Relaxed structures from a DFT study of SiCl2N(CH3)2 adsorbed on Si-terminated MnP-type RhSi(011) (axes b < a < c)

They can include metastable forms and reference structures, such as a clean host or a free molecule. Learned potentials proposed many of the starting structures, and made any amorphous part.

A slab (C2Cl2H6NRh48Si49), relaxed in rev-vdW-DF2 with the first 48 atoms held:
108
Lattice="13.2151 0 0 -5.5688 11.9845 0 0 0 25" pbc="T T F"
Si 12.645 1.027 6
Si 5.431 1.414 6
Si 7.949 4.023 6
Si 0.735 4.41 6
Si 3.253 7.019 6
Si 9.255 7.406 6
Si -1.443 10.016 6
Si 4.559 10.403 6
Rh 10.353 0.718 6.726
Rh 1.421 2.201 6.726
Rh 5.657 3.714 6.726
Rh 9.94 5.197 6.726
Rh 0.961 6.71 6.726
Rh 5.244 8.194 6.726
Rh -3.735 9.707 6.726
Rh 0.548 11.19 6.726
Rh 3.475 0.243 6.992
Rh 7.711 1.756 6.992
Rh -1.221 3.239 6.992
Rh 3.015 4.752 6.992
Rh 7.298 6.235 6.992
Rh -1.681 7.748 6.992
Rh 2.602 9.231 6.992
Rh 6.838 10.744 6.992
Si 3.701 2.543 7.718
Si 9.702 2.93 7.718
Si -0.995 5.539 7.718
Si 5.006 5.926 7.718
Si 7.524 8.535 7.718
Si 0.31 8.922 7.718
Si 2.828 11.531 7.718
Si -4.386 11.918 7.718
Si 0.161 2.173 8.795
Si 6.162 2.559 8.795
Si 8.68 5.169 8.795
Si 1.466 5.556 8.795
Si 3.984 8.165 8.795
Si -3.23 8.552 8.795
Si -0.712 11.161 8.795
Si 5.289 11.548 8.795
Rh 6.848 0.35 9.521
Rh 11.084 1.863 9.521
Rh 2.152 3.346 9.521
Rh 6.388 4.859 9.521
Rh -2.544 6.343 9.521
Rh 1.692 7.856 9.521
Rh 5.975 9.339 9.521
Rh -3.004 10.852 9.521
Rh 4.223 1.398 9.735
Rh -0.471 4.39 9.725
Rh 3.748 5.914 9.735
Rh 8.046 7.39 9.735
Rh -0.949 8.914 9.737
Rh 3.35 10.383 9.725
Rh 7.569 11.91 9.733
Rh 8.434 2.908 9.764
Si 9.139 0.708 10.464
Si 1.926 1.083 10.486
Si 4.427 3.702 10.485
Si 10.469 4.072 10.466
Si -0.267 6.698 10.482
Si 5.755 7.075 10.487
Si 8.249 9.701 10.482
Si 1.06 10.066 10.464
Si 7.001 3.815 11.644
Si 5.611 0.466 11.652
Si 11.689 0.815 11.683
Si 0.926 3.459 11.661
Si 9.446 6.465 11.668
Si 2.319 6.772 11.664
Si 4.746 9.449 11.658
Si -2.39 9.784 11.663
Rh 2.446 9.136 12.245
Rh 3.314 0.169 12.267
Rh -1.371 3.169 12.258
Rh 3.023 4.567 12.273
Rh 7.148 6.17 12.272
Rh -1.68 7.574 12.268
Rh 6.825 10.582 12.265
Rh 7.674 1.628 12.412
Rh 9.233 4.156 12.45
Rh 0.712 1.17 12.512
Rh 5.018 2.639 12.52
Rh 0.323 5.633 12.5
Rh 4.546 7.159 12.51
Rh 8.832 8.641 12.504
Rh -0.155 10.148 12.482
Rh 4.12 11.636 12.459
Si 5.245 4.954 13.048
Si -1.988 5.331 13.033
Si 0.551 7.932 13.046
Si 6.535 8.345 13.048
Si -4.156 10.944 13.044
Si 1.842 11.286 13.007
Si 2.712 2.341 13.053
Si 9.991 1.965 13.186
Si 7.704 1.915 14.674
N 9.598 1.867 15.094
H 4.187 11.722 15.149
H 9.774 3.964 15.42
C 10.106 0.612 15.716
H 11.207 0.628 15.69
Cl 6.939 0.316 15.845
H 11.224 3.001 15.825
Cl 7.018 3.567 15.755
C 10.125 3.025 15.866
H 9.754 0.542 16.756
H 9.784 2.965 16.909

A slab (C2Cl2H6NRh48Si49), relaxed in rev-vdW-DF2 with the first 48 atoms held:
108
Lattice="13.2151 0 0 -5.5688 11.9845 0 0 0 25" pbc="T T F"
Si 12.645 1.027 6
Si 5.431 1.414 6
Si 7.949 4.023 6
Si 0.735 4.41 6
Si 3.253 7.019 6
Si 9.255 7.406 6
Si -1.443 10.016 6
Si 4.559 10.403 6
Rh 10.353 0.718 6.726
Rh 1.421 2.201 6.726
Rh 5.657 3.714 6.726
Rh 9.94 5.197 6.726
Rh 0.961 6.71 6.726
Rh 5.244 8.194 6.726
Rh -3.735 9.707 6.726
Rh 0.548 11.19 6.726
Rh 3.475 0.243 6.992
Rh 7.711 1.756 6.992
Rh -1.221 3.239 6.992
Rh 3.015 4.752 6.992
Rh 7.298 6.235 6.992
Rh -1.681 7.748 6.992
Rh 2.602 9.231 6.992
Rh 6.838 10.744 6.992
Si 3.701 2.543 7.718
Si 9.702 2.93 7.718
Si -0.995 5.539 7.718
Si 5.006 5.926 7.718
Si 7.524 8.535 7.718
Si 0.31 8.922 7.718
Si 2.828 11.531 7.718
Si -4.386 11.918 7.718
Si 0.161 2.173 8.795
Si 6.162 2.559 8.795
Si 8.68 5.169 8.795
Si 1.466 5.556 8.795
Si 3.984 8.165 8.795
Si -3.23 8.552 8.795
Si -0.712 11.161 8.795
Si 5.289 11.548 8.795
Rh 6.848 0.35 9.521
Rh 11.084 1.863 9.521
Rh 2.152 3.346 9.521
Rh 6.388 4.859 9.521
Rh -2.544 6.343 9.521
Rh 1.692 7.856 9.521
Rh 5.975 9.339 9.521
Rh -3.004 10.852 9.521
Rh 4.222 1.397 9.735
Rh 8.442 2.921 9.732
Rh -0.473 4.388 9.722
Rh 3.746 5.914 9.733
Rh 8.048 7.388 9.732
Rh 3.35 10.382 9.731
Rh 7.573 11.905 9.737
Rh -0.955 8.899 9.783
Si 9.127 0.709 10.486
Si 1.933 1.084 10.486
Si 4.424 3.705 10.486
Si 10.462 4.078 10.461
Si -0.267 6.687 10.464
Si 5.755 7.075 10.479
Si 8.262 9.687 10.491
Si 1.072 10.075 10.472
Si 5.622 0.479 11.668
Si 11.712 0.787 11.663
Si 0.918 3.473 11.66
Si 6.994 3.788 11.657
Si 9.459 6.434 11.655
Si 2.327 6.792 11.653
Si 4.752 9.458 11.657
Si -2.383 9.815 11.655
Rh -1.383 3.154 12.249
Rh 3.325 0.182 12.282
Rh 7.716 1.583 12.272
Rh 3.005 4.592 12.272
Rh 7.149 6.163 12.261
Rh 2.459 9.162 12.268
Rh 6.851 10.562 12.266
Rh 9.227 4.147 12.439
Rh -1.752 7.604 12.434
Rh 0.721 1.179 12.505
Rh 5.01 2.652 12.512
Rh 0.285 5.65 12.48
Rh 4.547 7.161 12.502
Rh 8.851 8.643 12.545
Rh -0.149 10.152 12.473
Rh 4.152 11.629 12.503
Si 2.708 2.36 13.047
Si 5.245 4.954 13.049
Si 0.592 7.941 13.019
Si 6.535 8.338 13.032
Si -4.153 10.968 13.046
Si 1.843 11.336 13.036
Si 9.951 1.949 13.052
Si -1.994 5.266 13.177
Si -2.191 7.576 14.68
H 8.915 5.441 15.133
N -2.185 5.704 15.072
H -0.068 5.577 15.331
H 9.881 4.043 15.691
C 9.805 5.141 15.701
Cl 9.281 8.232 15.66
H -0.983 4.103 15.756
C -0.986 5.202 15.806
Cl -0.732 8.361 15.981
H 9.719 5.498 16.738
H -1.022 5.538 16.851

A slab (C2Cl2H6NRh48Si49), relaxed in rev-vdW-DF2 with the first 48 atoms held:
108
Lattice="13.2151 0 0 -5.5688 11.9845 0 0 0 25" pbc="T T F"
Si 12.645 1.027 6
Si 5.431 1.414 6
Si 7.949 4.023 6
Si 0.735 4.41 6
Si 3.253 7.019 6
Si 9.255 7.406 6
Si -1.443 10.016 6
Si 4.559 10.403 6
Rh 10.353 0.718 6.726
Rh 1.421 2.201 6.726
Rh 5.657 3.714 6.726
Rh 9.94 5.197 6.726
Rh 0.961 6.71 6.726
Rh 5.244 8.194 6.726
Rh -3.735 9.707 6.726
Rh 0.548 11.19 6.726
Rh 3.475 0.243 6.992
Rh 7.711 1.756 6.992
Rh -1.221 3.239 6.992
Rh 3.015 4.752 6.992
Rh 7.298 6.235 6.992
Rh -1.681 7.748 6.992
Rh 2.602 9.231 6.992
Rh 6.838 10.744 6.992
Si 3.701 2.543 7.718
Si 9.702 2.93 7.718
Si -0.995 5.539 7.718
Si 5.006 5.926 7.718
Si 7.524 8.535 7.718
Si 0.31 8.922 7.718
Si 2.828 11.531 7.718
Si -4.386 11.918 7.718
Si 0.161 2.173 8.795
Si 6.162 2.559 8.795
Si 8.68 5.169 8.795
Si 1.466 5.556 8.795
Si 3.984 8.165 8.795
Si -3.23 8.552 8.795
Si -0.712 11.161 8.795
Si 5.289 11.548 8.795
Rh 6.848 0.35 9.521
Rh 11.084 1.863 9.521
Rh 2.152 3.346 9.521
Rh 6.388 4.859 9.521
Rh -2.544 6.343 9.521
Rh 1.692 7.856 9.521
Rh 5.975 9.339 9.521
Rh -3.004 10.852 9.521
Rh 4.223 1.397 9.72
Rh 8.444 2.922 9.739
Rh -0.474 4.391 9.732
Rh 3.745 5.915 9.735
Rh 3.353 10.383 9.733
Rh 7.569 11.914 9.731
Rh 8.056 7.407 9.75
Rh -0.955 8.894 9.771
Si 9.13 0.707 10.485
Si 1.926 1.088 10.492
Si 4.423 3.703 10.484
Si 10.46 4.069 10.477
Si -0.265 6.688 10.482
Si 5.753 7.076 10.479
Si 8.247 9.727 10.46
Si 1.066 10.073 10.475
Si 9.443 6.413 11.628
Si -2.402 9.827 11.632
Si 5.627 0.474 11.656
Si 11.733 0.771 11.68
Si 0.919 3.456 11.678
Si 7.003 3.783 11.666
Si 2.311 6.787 11.66
Si 4.76 9.455 11.667
Rh 3.338 0.178 12.223
Rh 7.13 6.145 12.249
Rh 7.72 1.578 12.272
Rh -1.369 3.15 12.263
Rh 2.998 4.58 12.268
Rh 2.451 9.159 12.264
Rh 6.879 10.537 12.275
Rh 0.735 1.129 12.526
Rh 5.009 2.641 12.504
Rh 9.242 4.145 12.491
Rh 0.279 5.669 12.519
Rh 4.538 7.158 12.497
Rh -1.781 7.636 12.476
Rh 8.839 8.566 12.466
Rh -0.155 10.154 12.486
Rh 4.155 11.621 12.503
Si 9.953 1.934 13.044
Si 2.708 2.328 13.049
Si 5.234 4.942 13.045
Si 0.565 7.955 13.041
Si 6.537 8.324 13.046
Si 1.842 11.331 13.037
Si -1.994 5.309 13.071
Si -4.09 10.895 13.207
Si -2.791 8.495 14.49
H -1.573 11.295 14.917
N -3.47 10.313 14.96
H 7.777 9.651 15.48
H 2.652 0.27 15.6
Cl 9.161 7.206 15.597
C -2.469 11.25 15.55
Cl -1.138 8.501 15.869
C -4.634 10.267 15.897
H -5.008 11.293 16.038
H -2.195 10.912 16.558
H -4.318 9.853 16.864

A slab (C2Cl2H6NRh48Si49), relaxed in rev-vdW-DF2 with the first 48 atoms held:
108
Lattice="13.2151 0 0 -5.5688 11.9845 0 0 0 25" pbc="T T F"
Si 12.645 1.027 6
Si 5.431 1.414 6
Si 7.949 4.023 6
Si 0.735 4.41 6
Si 3.253 7.019 6
Si 9.255 7.406 6
Si -1.443 10.016 6
Si 4.559 10.403 6
Rh 10.353 0.718 6.726
Rh 1.421 2.201 6.726
Rh 5.657 3.714 6.726
Rh 9.94 5.197 6.726
Rh 0.961 6.71 6.726
Rh 5.244 8.194 6.726
Rh -3.735 9.707 6.726
Rh 0.548 11.19 6.726
Rh 3.475 0.243 6.992
Rh 7.711 1.756 6.992
Rh -1.221 3.239 6.992
Rh 3.015 4.752 6.992
Rh 7.298 6.235 6.992
Rh -1.681 7.748 6.992
Rh 2.602 9.231 6.992
Rh 6.838 10.744 6.992
Si 3.701 2.543 7.718
Si 9.702 2.93 7.718
Si -0.995 5.539 7.718
Si 5.006 5.926 7.718
Si 7.524 8.535 7.718
Si 0.31 8.922 7.718
Si 2.828 11.531 7.718
Si -4.386 11.918 7.718
Si 0.161 2.173 8.795
Si 6.162 2.559 8.795
Si 8.68 5.169 8.795
Si 1.466 5.556 8.795
Si 3.984 8.165 8.795
Si -3.23 8.552 8.795
Si -0.712 11.161 8.795
Si 5.289 11.548 8.795
Rh 6.848 0.35 9.521
Rh 11.084 1.863 9.521
Rh 2.152 3.346 9.521
Rh 6.388 4.859 9.521
Rh -2.544 6.343 9.521
Rh 1.692 7.856 9.521
Rh 5.975 9.339 9.521
Rh -3.004 10.852 9.521
Rh 4.224 1.395 9.732
Rh -0.473 4.39 9.731
Rh 3.749 5.913 9.737
Rh 8.045 7.389 9.735
Rh -0.95 8.913 9.732
Rh 3.35 10.381 9.722
Rh 7.569 11.906 9.733
Rh 8.437 2.907 9.782
Si 9.126 0.695 10.464
Si 1.931 1.083 10.479
Si 4.438 3.695 10.49
Si 10.464 4.083 10.472
Si -0.265 6.701 10.486
Si 5.756 7.076 10.486
Si 8.247 9.697 10.486
Si 1.07 10.07 10.461
Si 5.635 0.442 11.655
Si 11.719 0.799 11.653
Si 0.929 3.465 11.657
Si 7.009 3.823 11.654
Si 9.445 6.471 11.668
Si 2.32 6.78 11.663
Si 4.74 9.465 11.66
Si -2.398 9.78 11.657
Rh 2.44 9.147 12.25
Rh 3.326 0.171 12.261
Rh -1.364 3.169 12.268
Rh 3.028 4.569 12.265
Rh 7.148 6.174 12.282
Rh -1.676 7.575 12.272
Rh 6.828 10.584 12.272
Rh 7.641 1.613 12.433
Rh -0.165 10.139 12.438
Rh 0.724 1.169 12.503
Rh 5.027 2.65 12.543
Rh 9.243 4.159 12.473
Rh 0.329 5.636 12.503
Rh 4.544 7.171 12.505
Rh 8.833 8.645 12.511
Rh 4.108 11.643 12.481
Si 9.984 1.948 13.019
Si 2.713 2.345 13.034
Si 5.239 4.975 13.045
Si -1.98 5.343 13.036
Si 6.532 8.352 13.047
Si -4.147 10.946 13.049
Si 0.559 7.941 13.052
Si 1.828 11.26 13.177
Si 7.215 1.587 14.681
H -0.492 11.474 15.116
N 1.628 11.701 15.072
H 3.741 11.541 15.349
Cl 5.491 2.273 15.671
H 0.445 10.057 15.674
C 0.388 11.156 15.689
H 2.8 10.08 15.763
C 2.813 11.18 15.815
Cl 8.696 2.346 15.975
H 0.302 11.509 16.727
H 2.773 11.514 16.861

A slab (C2Cl2H6NRh48Si49), relaxed in rev-vdW-DF2 with the first 48 atoms held:
108
Lattice="13.2151 0 0 -5.5688 11.9845 0 0 0 25" pbc="T T F"
Si 12.645 1.027 6
Si 5.431 1.414 6
Si 7.949 4.023 6
Si 0.735 4.41 6
Si 3.253 7.019 6
Si 9.255 7.406 6
Si -1.443 10.016 6
Si 4.559 10.403 6
Rh 10.353 0.718 6.726
Rh 1.421 2.201 6.726
Rh 5.657 3.714 6.726
Rh 9.94 5.197 6.726
Rh 0.961 6.71 6.726
Rh 5.244 8.194 6.726
Rh -3.735 9.707 6.726
Rh 0.548 11.19 6.726
Rh 3.475 0.243 6.992
Rh 7.711 1.756 6.992
Rh -1.221 3.239 6.992
Rh 3.015 4.752 6.992
Rh 7.298 6.235 6.992
Rh -1.681 7.748 6.992
Rh 2.602 9.231 6.992
Rh 6.838 10.744 6.992
Si 3.701 2.543 7.718
Si 9.702 2.93 7.718
Si -0.995 5.539 7.718
Si 5.006 5.926 7.718
Si 7.524 8.535 7.718
Si 0.31 8.922 7.718
Si 2.828 11.531 7.718
Si -4.386 11.918 7.718
Si 0.161 2.173 8.795
Si 6.162 2.559 8.795
Si 8.68 5.169 8.795
Si 1.466 5.556 8.795
Si 3.984 8.165 8.795
Si -3.23 8.552 8.795
Si -0.712 11.161 8.795
Si 5.289 11.548 8.795
Rh 6.848 0.35 9.521
Rh 11.084 1.863 9.521
Rh 2.152 3.346 9.521
Rh 6.388 4.859 9.521
Rh -2.544 6.343 9.521
Rh 1.692 7.856 9.521
Rh 5.975 9.339 9.521
Rh -3.004 10.852 9.521
Rh 4.224 1.396 9.731
Rh -0.462 4.396 9.712
Rh 3.746 5.915 9.733
Rh 8.041 7.384 9.731
Rh -0.951 8.91 9.735
Rh 3.352 10.39 9.735
Rh 7.565 11.908 9.733
Rh 8.454 2.948 9.767
Si 10.477 4.084 10.434
Si 9.107 0.718 10.513
Si 1.926 1.082 10.476
Si 4.42 3.702 10.48
Si -0.266 6.7 10.479
Si 5.752 7.073 10.489
Si 8.249 9.697 10.481
Si 1.056 10.077 10.479
Si 5.63 0.461 11.666
Si 11.667 0.794 11.691
Si 0.905 3.452 11.655
Si 6.974 3.762 11.66
Si 9.425 6.437 11.657
Si 2.311 6.783 11.665
Si 4.741 9.446 11.662
Si -2.386 9.774 11.662
Rh -1.404 3.156 12.195
Rh 3.311 0.167 12.253
Rh 7.699 1.555 12.322
Rh 3.004 4.569 12.265
Rh 7.132 6.146 12.275
Rh -1.697 7.551 12.262
Rh 2.437 9.155 12.257
Rh 6.832 10.566 12.27
Rh 0.698 1.16 12.493
Rh 5 2.631 12.5
Rh 9.162 4.085 12.525
Rh 0.318 5.632 12.497
Rh 4.536 7.155 12.509
Rh 8.836 8.625 12.495
Rh -0.165 10.146 12.492
Rh 4.14 11.617 12.504
Si 2.692 2.336 13.039
Si -1.987 5.302 12.991
Si 0.533 7.937 13.037
Si 6.536 8.33 13.04
Si -4.153 10.936 13.034
Si 5.221 4.939 13.051
Si 1.828 11.325 13.066
Si 9.948 1.921 13.236
Si 8.94 3.908 14.804
N 9.896 2.248 15.155
H -1.368 3.112 15.183
H 8.141 1.091 15.493
H 11.763 1.4 15.676
C 11.259 2.377 15.745
H 9.685 0.258 15.841
C 9.144 1.214 15.915
Cl 7.152 3.694 15.872
Cl 9.997 5.291 16.003
H 11.18 2.686 16.797
H 9.062 1.518 16.969
